Relaxed surfaces of CuTeRaBaScO3 (P4/nmm)

Miller indices refer to the conventional cell with roughly a = 4.2 Å, c = 17.4 Å. A slab's termination, or an adsorbate's site, needn't be the most stable one. Unless it was free, the lattice is the bulk crystal's, which may come from another functional.

A (102) slab (6 Ba, 6 Cu, 18 O, 6 Ra, 6 Sc and 6 Te atoms), relaxed in r2SCAN+rVV10 with the first 22 atoms held:
48
Lattice="4.23 0 0 0 19.3561 0 0 0 28.4309" pbc="T T F"
O 3.172 2.432 11.765
Sc 1.057 2.715 11.902
O 3.172 7.497 11.874
Sc 3.172 9.245 12.724
O 1.057 4.464 12.752
O 1.057 9.529 12.862
Ra 3.172 19.22 12.868
Cu 3.172 15.196 13.264
O 1.057 1.508 13.667
Ba 1.057 6.81 13.892
Te 1.057 16.596 13.945
Ba 3.172 3.303 14.539
Te 3.172 12.872 14.486
O 3.172 8.605 14.764
Cu 1.057 14.272 15.167
O 3.172 0.583 15.569
Ra 1.057 10.248 15.563
Sc 1.057 0.867 15.707
O 3.172 5.648 15.679
Sc 3.172 7.397 16.529
O 1.057 2.615 16.557
O 1.057 7.68 16.666
O 3.172 4.371 8.034
Sc 1.057 4.706 8.366
Ra 3.172 1.833 9.015
O 1.057 6.231 9.476
O 1.057 3.312 9.824
Te 1.057 18.58 9.923
Cu 3.172 17.198 10.141
Ba 1.057 8.652 10.263
Te 3.172 14.74 10.56
Ba 3.172 5.2 10.867
O 3.172 10.305 10.969
Cu 1.057 16.098 11.347
Ra 1.057 12.132 11.638
Ra 3.172 17.336 16.793
Cu 3.172 13.371 17.084
O 1.057 19.163 17.462
Ba 1.057 4.913 17.564
Te 1.057 14.728 17.871
Ba 3.172 1.461 18.168
Cu 1.057 12.271 18.29
Te 3.172 10.888 18.508
O 3.172 6.8 18.607
O 3.172 3.882 18.955
Ra 1.057 8.28 19.416
Sc 3.172 5.406 20.065
O 1.057 5.741 20.397

A (001) slab (2 Ba, 2 Cu, 6 O, 2 Ra, 2 Sc and 2 Te atoms), relaxed in r2SCAN+rVV10:
16
Lattice="4.23 0 0 0 4.23 0 0 0 30.9856" pbc="T T F"
O 1.057 1.057 7.981
Ba 3.172 3.172 8.231
Sc 1.057 1.057 9.89
O 3.172 1.057 10.204
O 1.057 3.172 10.204
Ra 3.172 3.172 12.046
Te 1.057 1.057 13.932
Cu 3.172 1.057 15.493
Cu 1.057 3.172 15.493
Te 3.172 3.172 17.054
Ra 1.057 1.057 18.939
O 3.172 1.057 20.782
O 1.057 3.172 20.782
Sc 3.172 3.172 21.096
Ba 1.057 1.057 22.755
O 3.172 3.172 23.004

A (101) slab (6 Ba, 6 Cu, 18 O, 6 Ra, 6 Sc and 6 Te atoms), relaxed in r2SCAN+rVV10 with the first 18 atoms held:
48
Lattice="4.23 0 0 0 17.9159 0 0 0 27.8163" pbc="T T F"
O 1.057 11.044 11.635
O 3.172 3.876 12.07
Sc 1.057 4.182 12.145
Te 3.172 14.656 12.513
O 1.057 6.071 12.604
Cu 1.057 16.168 12.881
Ba 1.057 8.605 13.219
Ra 3.172 1.601 13.694
O 3.172 10.545 13.691
O 1.057 3.377 14.126
Ra 1.057 12.32 14.122
Ba 3.172 5.316 14.597
Cu 3.172 15.669 14.936
O 3.172 7.85 15.212
Te 1.057 17.181 15.303
Sc 3.172 9.739 15.671
O 1.057 10.045 15.746
O 3.172 2.877 16.181
O 3.172 4.958 8.053
Te 3.172 15.875 8.12
Sc 1.057 5.338 8.302
O 1.057 7.066 9.08
Cu 1.057 16.731 9.187
Ba 1.057 9.608 9.342
Ra 3.172 2.613 9.467
O 3.172 11.445 9.623
Ra 1.057 13.332 9.775
O 1.057 4.243 9.99
Ba 3.172 6.387 10.631
Cu 3.172 16.576 10.684
Te 1.057 0.362 11.199
O 3.172 8.89 11.158
Sc 3.172 10.814 11.581
Sc 1.057 3.108 16.235
Te 3.172 13.559 16.617
O 1.057 5.031 16.658
Cu 1.057 15.261 17.132
Ba 1.057 7.535 17.185
O 3.172 9.678 17.826
Ra 3.172 0.59 18.041
O 1.057 2.476 18.193
Ra 1.057 11.308 18.349
Ba 3.172 4.313 18.474
Cu 3.172 15.106 18.629
O 3.172 6.855 18.736
Sc 3.172 8.583 19.514
Te 1.057 15.962 19.696
O 1.057 8.963 19.763

A (203) slab (12 Ba, 12 Cu, 36 O, 12 Ra, 12 Sc and 12 Te atoms), relaxed in r2SCAN+rVV10 with the first 40 atoms held:
96
Lattice="4.23 0 0 0 37.0592 0 0 0 30.1927" pbc="T T F"
Te 1.057 17.457 12.649
Ba 3.172 23.549 12.618
O 1.057 5.267 12.708
Ra 1.057 30.562 12.923
Ra 3.172 0.703 13.296
O 3.172 25.999 13.511
Ba 1.057 7.717 13.601
Te 3.172 13.808 13.57
O 1.057 2.42 13.921
O 3.172 20.949 13.921
Sc 1.057 21.246 14.029
Cu 1.057 15.271 14.103
Cu 3.172 33.8 14.103
Sc 3.172 27.825 14.176
O 3.172 9.592 14.284
O 1.057 28.121 14.284
Ba 3.172 4.295 14.605
Te 1.057 35.262 14.636
O 1.057 23.072 14.695
Ra 1.057 11.309 14.91
Ra 3.172 18.508 15.283
O 3.172 6.745 15.498
Ba 1.057 25.522 15.588
Te 3.172 31.614 15.557
O 3.172 1.696 15.908
O 1.057 20.225 15.908
Sc 1.057 1.992 16.016
Cu 3.172 14.546 16.09
Cu 1.057 33.076 16.09
Sc 3.172 8.572 16.163
O 1.057 8.868 16.271
O 3.172 27.397 16.271
Te 1.057 16.009 16.623
Ba 3.172 22.1 16.592
O 1.057 3.818 16.682
Ra 1.057 29.114 16.897
Ra 3.172 36.314 17.27
Te 3.172 12.36 17.544
O 3.172 24.55 17.485
Ba 1.057 6.268 17.575
O 3.172 4.727 8.059
Sc 1.057 5.082 8.359
Ra 3.172 2.28 9.256
O 1.057 6.706 9.328
Te 3.172 15.5 9.272
O 1.057 3.82 9.924
Ba 1.057 9.18 9.867
O 3.172 22.374 9.981
O 3.172 10.961 10.35
Sc 1.057 22.74 10.254
Cu 1.057 16.231 10.43
Te 1.057 36.821 10.446
Ra 1.057 12.812 10.706
Ba 3.172 5.825 10.802
Cu 3.172 35.452 10.817
Ra 3.172 19.916 11.203
O 1.057 24.4 11.174
Te 3.172 33.044 11.487
O 3.172 8.258 11.594
Ba 1.057 26.941 11.799
O 3.172 3.137 11.89
Cu 3.172 15.872 11.896
O 1.057 21.518 11.866
Sc 1.057 3.411 12.062
Cu 1.057 34.493 12.098
Sc 3.172 10.121 12.228
O 1.057 10.369 12.318
O 3.172 28.683 12.336
O 1.057 1.134 17.857
O 3.172 19.448 17.874
Sc 1.057 19.696 17.965
Sc 3.172 26.406 18.131
Cu 3.172 32.383 18.094
O 3.172 8.299 18.327
Cu 1.057 13.945 18.297
O 1.057 26.68 18.303
Ba 3.172 2.876 18.394
O 1.057 21.559 18.599
Te 1.057 33.832 18.705
O 3.172 5.417 19.019
Ra 1.057 9.901 18.99
Ba 1.057 23.992 19.39
Cu 1.057 31.424 19.376
Ra 3.172 17.005 19.487
Te 3.172 30.055 19.747
Cu 3.172 13.586 19.763
O 1.057 18.856 19.843
Sc 3.172 7.077 19.938
O 1.057 7.443 20.211
Ba 3.172 20.637 20.326
O 3.172 25.997 20.269
Te 1.057 14.317 20.921
O 3.172 23.111 20.865
Ra 1.057 27.537 20.937
Sc 3.172 24.735 21.833
O 1.057 25.09 22.134

A (100) slab (6 Ba, 6 Cu, 18 O, 6 Ra, 6 Sc and 6 Te atoms), relaxed in r2SCAN+rVV10 with the first 16 atoms held:
48
Lattice="4.23 0 0 0 17.4094 0 0 0 26.4949" pbc="T T F"
Cu 1.057 0 12.19
Te 3.172 1.556 12.19
O 1.057 5.273 12.19
Sc 3.172 5.589 12.19
O 3.172 7.533 12.19
Ba 3.172 10.14 12.19
O 1.057 12.136 12.19
Ra 3.172 13.963 12.19
Cu 3.172 0 14.305
Ra 1.057 3.446 14.305
O 3.172 5.273 14.305
Ba 1.057 7.269 14.305
O 1.057 9.877 14.305
Sc 1.057 11.821 14.305
O 3.172 12.136 14.305
Te 1.057 15.853 14.305
Te 3.172 1.386 7.612
Ra 3.172 13.915 7.857
O 1.057 12.262 8.008
O 1.057 5.504 8.055
Sc 3.172 5.814 8.169
Ba 3.172 10.146 8.219
Cu 1.057 0.289 8.436
O 3.172 7.711 8.512
Ra 1.057 3.425 9.864
Cu 3.172 0.134 9.952
O 1.057 9.994 10.012
O 3.172 12.223 10.036
Te 1.057 15.724 10.03
O 3.172 5.237 10.093
Sc 1.057 11.956 10.077
Ba 1.057 7.332 10.176
Ba 3.172 10.078 16.319
Sc 3.172 5.453 16.418
O 1.057 12.172 16.402
Te 3.172 1.686 16.465
O 1.057 5.187 16.459
O 3.172 7.415 16.483
Cu 1.057 17.276 16.543
Ra 3.172 13.984 16.631
O 1.057 9.698 17.983
Cu 3.172 17.12 18.059
Ba 1.057 7.263 18.276
Sc 1.057 11.595 18.326
O 3.172 11.905 18.44
O 3.172 5.148 18.487
Ra 1.057 3.495 18.638
Te 1.057 16.024 18.883

A (201) slab (12 Ba, 12 Cu, 36 O, 12 Ra, 12 Sc and 12 Te atoms), relaxed in r2SCAN+rVV10 with the first 42 atoms held:
96
Lattice="4.23 0 0 0 35.0748 0 0 0 29.3449" pbc="T T F"
O 3.172 4.597 12.159
Sc 1.057 4.91 12.197
O 1.057 22.135 12.159
O 1.057 6.84 12.432
Ba 3.172 24.116 12.4
Ba 1.057 9.429 12.746
O 3.172 26.704 12.714
Sc 3.172 28.634 12.949
O 3.172 11.41 12.987
O 1.057 28.947 12.987
Ra 1.057 13.224 13.207
Te 3.172 32.637 13.435
Cu 3.172 16.645 13.623
Cu 1.057 34.182 13.623
Te 1.057 18.19 13.81
Ra 3.172 2.528 14.038
O 1.057 4.342 14.259
O 3.172 21.88 14.259
Sc 1.057 22.192 14.297
Ba 3.172 6.323 14.499
O 1.057 24.123 14.531
O 3.172 8.912 14.814
Ba 1.057 26.711 14.846
Sc 3.172 10.842 15.048
O 1.057 11.155 15.086
O 3.172 28.692 15.086
Ra 1.057 30.506 15.307
Te 3.172 14.845 15.535
Cu 1.057 16.39 15.722
Cu 3.172 33.927 15.722
Te 1.057 0.397 15.91
Ra 3.172 19.811 16.138
O 3.172 4.087 16.358
Sc 1.057 4.4 16.396
O 1.057 21.624 16.358
O 1.057 6.33 16.631
Ba 3.172 23.606 16.599
Ba 1.057 8.919 16.945
O 3.172 26.194 16.913
Sc 3.172 28.124 17.148
O 3.172 10.9 17.186
O 1.057 28.437 17.186
O 3.172 5.236 8.048
Sc 1.057 5.622 8.253
O 1.057 7.442 8.829
Ba 1.057 9.946 8.812
O 3.172 12.029 8.849
Ra 1.057 13.723 8.903
Te 3.172 33.328 8.939
Te 1.057 18.536 9.24
Ra 3.172 3.02 9.727
Cu 3.172 17.364 9.936
Cu 1.057 34.304 9.897
O 1.057 4.742 10.046
O 3.172 22.516 10.121
Sc 1.057 22.855 10.261
Ba 3.172 6.914 10.451
O 3.172 9.543 10.554
O 1.057 11.745 10.85
O 1.057 24.692 10.776
Ba 1.057 27.196 10.837
Sc 3.172 11.492 10.876
O 3.172 29.093 10.944
Ra 1.057 30.947 10.89
Te 3.172 15.211 11.279
Cu 1.057 17.052 11.425
Cu 3.172 34.313 11.395
Te 1.057 1.018 11.698
Ra 3.172 20.334 11.724
Ra 1.057 12.701 17.621
Te 3.172 32.016 17.647
Cu 3.172 15.982 17.92
Cu 1.057 33.796 17.949
Te 1.057 17.823 18.066
O 1.057 3.942 18.401
Ra 3.172 2.088 18.455
Ba 3.172 5.839 18.507
O 3.172 21.289 18.495
Sc 1.057 21.542 18.469
O 3.172 8.342 18.569
O 1.057 23.491 18.791
Ba 1.057 26.12 18.894
Sc 3.172 10.179 19.084
O 1.057 10.519 19.224
O 3.172 28.292 19.299
Cu 1.057 15.671 19.409
Cu 3.172 33.805 19.448
Ra 1.057 30.014 19.618
Te 3.172 14.499 20.105
Ra 3.172 19.312 20.442
Te 1.057 34.781 20.406
O 1.057 21.006 20.496
Ba 3.172 23.088 20.533
O 3.172 25.593 20.516
Sc 3.172 27.412 21.092
O 1.057 27.799 21.296

A (201) slab (12 Ba, 12 Cu, 36 O, 12 Ra, 12 Sc and 12 Te atoms), relaxed in r2SCAN+rVV10 with the first 36 atoms held:
96
Lattice="4.23 0 0 0 35.0748 0 0 0 28.5173" pbc="T T F"
Te 3.172 15.355 11.971
Cu 1.057 16.9 12.159
Cu 3.172 34.437 12.159
Te 1.057 0.907 12.347
Ra 3.172 20.321 12.575
O 3.172 4.597 12.795
Sc 1.057 4.91 12.833
O 1.057 22.135 12.795
Ba 3.172 24.116 13.036
O 1.057 6.84 13.068
Ba 1.057 9.429 13.382
O 3.172 26.704 13.35
O 3.172 11.41 13.623
Sc 3.172 28.634 13.585
O 1.057 28.947 13.623
Ra 1.057 13.224 13.843
Te 3.172 32.637 14.071
Cu 3.172 16.645 14.259
Cu 1.057 34.182 14.259
Te 1.057 18.19 14.446
Ra 3.172 2.528 14.674
O 1.057 4.342 14.895
O 3.172 21.88 14.895
Sc 1.057 22.192 14.933
Ba 3.172 6.323 15.135
O 1.057 24.123 15.167
O 3.172 8.912 15.45
Ba 1.057 26.711 15.482
Sc 3.172 10.842 15.684
O 1.057 11.155 15.722
O 3.172 28.692 15.722
Ra 1.057 30.506 15.943
Te 3.172 14.845 16.17
Cu 1.057 16.39 16.358
Cu 3.172 33.927 16.358
Te 1.057 0.397 16.546
Te 1.057 1.669 7.579
Cu 3.172 0.417 8.2
Ra 3.172 21.091 8.225
O 1.057 22.615 8.667
O 3.172 5.285 8.751
Sc 1.057 5.557 8.869
Ba 3.172 24.678 9.081
Cu 1.057 34.618 9.095
O 1.057 7.418 9.424
Ba 1.057 9.851 9.418
O 3.172 12.061 9.518
Ra 1.057 13.637 9.528
O 1.057 29.289 9.53
Sc 3.172 28.961 9.586
O 3.172 27.038 9.698
Te 3.172 33.342 9.713
Te 1.057 18.699 9.917
Ra 3.172 3.013 10.327
Cu 3.172 17.474 10.606
O 1.057 4.795 10.729
O 3.172 22.333 10.657
Sc 1.057 22.628 10.735
O 1.057 24.573 10.936
Ba 3.172 6.852 11.03
O 3.172 9.526 11.178
Ba 1.057 27.184 11.383
Sc 3.172 11.451 11.506
O 1.057 11.752 11.494
O 3.172 29.294 11.57
Ra 1.057 31.106 11.577
Ra 3.172 19.721 16.941
O 1.057 21.533 16.947
O 3.172 4 17.023
Sc 1.057 4.301 17.011
Ba 3.172 23.643 17.134
O 1.057 6.226 17.339
Ba 1.057 8.899 17.487
O 3.172 26.254 17.581
O 3.172 10.957 17.789
Sc 3.172 28.198 17.782
O 1.057 28.493 17.86
Cu 1.057 33.353 17.911
Ra 1.057 12.739 18.191
Te 3.172 32.128 18.6
Te 1.057 17.485 18.804
O 1.057 23.789 18.82
Sc 1.057 21.866 18.932
Ra 3.172 2.115 18.989
O 1.057 3.691 19
O 3.172 21.538 18.987
Ba 3.172 5.901 19.099
O 3.172 8.334 19.093
Cu 3.172 16.209 19.422
Ba 1.057 26.149 19.436
Sc 3.172 10.195 19.648
O 1.057 10.467 19.766
O 3.172 28.212 19.85
Cu 1.057 15.335 20.317
Ra 1.057 29.735 20.292
Te 3.172 14.083 20.938

A (001) slab (4 Ba, 4 Cu, 12 O, 4 Ra, 4 Sc and 4 Te atoms), relaxed in r2SCAN+rVV10 with the first 18 atoms held:
32
Lattice="4.23 0 0 0 4.23 0 0 0 48.395" pbc="T T F"
Cu 3.172 1.057 15.493
Cu 1.057 3.172 15.493
Te 3.172 3.172 17.049
Ra 1.057 1.057 18.939
O 3.172 1.057 20.766
O 1.057 3.172 20.766
Sc 3.172 3.172 21.081
Ba 1.057 1.057 22.762
O 3.172 3.172 23.026
O 1.057 1.057 25.369
Ba 3.172 3.172 25.633
Sc 1.057 1.057 27.314
O 3.172 1.057 27.629
O 1.057 3.172 27.629
Ra 3.172 3.172 29.456
Te 1.057 1.057 31.346
Cu 3.172 1.057 32.902
Cu 1.057 3.172 32.902
O 1.057 1.057 7.981
Ba 3.172 3.172 8.231
Sc 1.057 1.057 9.89
O 3.172 1.057 10.204
O 1.057 3.172 10.204
Ra 3.172 3.172 12.046
Te 1.057 1.057 13.932
Te 3.172 3.172 34.463
Ra 1.057 1.057 36.349
O 3.172 1.057 38.191
O 1.057 3.172 38.191
Sc 3.172 3.172 38.505
Ba 1.057 1.057 40.164
O 3.172 3.172 40.414
